Relaxed surfaces of Zr2Ta4C5 (C2/m)

Miller indices refer to the conventional cell with roughly a = 13.9 Å, b = 3.2 Å, c = 6.4 Å, beta = 103.4°. A slab's termination, or an adsorbate's site, needn't be the most stable one. Unless it was free, the lattice is the bulk crystal's, which may come from another functional.

A (100) slab (10 C, 8 Ta and 4 Zr atoms), relaxed in RPBE with the first 7 atoms held:
22
Lattice="3.2202 0 0 0 6.4785 0 0 0 26.4581" pbc="T T F"
Ta 0 3.162 12.014
C 1.61 4.726 12.042
Zr 0 6.413 12.051
C 1.61 1.625 12.163
Ta 1.61 4.849 14.295
C 0 6.378 14.334
Ta 1.61 1.428 14.372
C 1.61 1.554 7.37
Ta 0 0.081 7.621
Ta 0 3.023 7.684
C 0 6.327 9.686
Zr 1.61 1.544 9.84
C 0 3.223 9.798
Ta 1.61 4.776 9.888
C 1.61 1.565 16.623
Ta 0 3.154 16.573
C 1.61 4.685 16.591
Zr 0 6.344 16.591
Ta 1.61 1.519 18.705
C 0 3.074 18.83
Zr 1.61 4.758 18.847
C 0 6.463 18.973

A (100) slab with CO added as an adsorbate (21 C, 1 O, 16 Ta and 8 Zr atoms), relaxed in RPBE with the first 30 atoms held:
46
Lattice="6.4403 0 0 0 6.4785 0 0 0 26.4581" pbc="T T F"
C 0 6.463 6.235
C 3.22 6.463 6.235
C 0 3.074 6.378
C 3.22 3.074 6.378
Zr 1.61 4.758 6.361
Zr 4.83 4.758 6.361
Ta 1.61 1.519 6.503
Ta 4.83 1.519 6.503
C 1.61 1.565 8.585
C 4.83 1.565 8.585
Ta 0 3.154 8.635
Ta 3.22 3.154 8.635
C 1.61 4.685 8.617
C 4.83 4.685 8.617
Zr 0 6.344 8.617
Zr 3.22 6.344 8.617
Ta 1.61 1.428 10.836
Ta 4.83 1.428 10.836
Ta 1.61 4.849 10.913
Ta 4.83 4.849 10.913
C 0 6.378 10.875
C 3.22 6.378 10.875
C 1.61 1.625 13.045
C 4.83 1.625 13.045
Ta 0 3.162 13.195
Ta 3.22 3.162 13.195
C 1.61 4.726 13.166
C 4.83 4.726 13.166
Zr 0 6.413 13.157
Zr 3.22 6.413 13.157
Zr 4.838 1.551 15.342
Ta 1.602 4.767 15.344
Zr 1.611 1.546 15.374
C 0.003 3.205 15.402
C 3.226 3.213 15.393
Ta 4.841 4.772 15.374
C 0.003 6.346 15.516
C 3.226 6.343 15.505
Ta 3.251 3.078 17.492
Ta 3.261 0.028 17.556
Ta 6.406 0.032 17.608
Ta 6.411 3.082 17.552
C 4.846 1.558 17.736
C 1.573 1.558 17.81
C 4.673 4.784 17.925
O 5.89 4.767 18.773
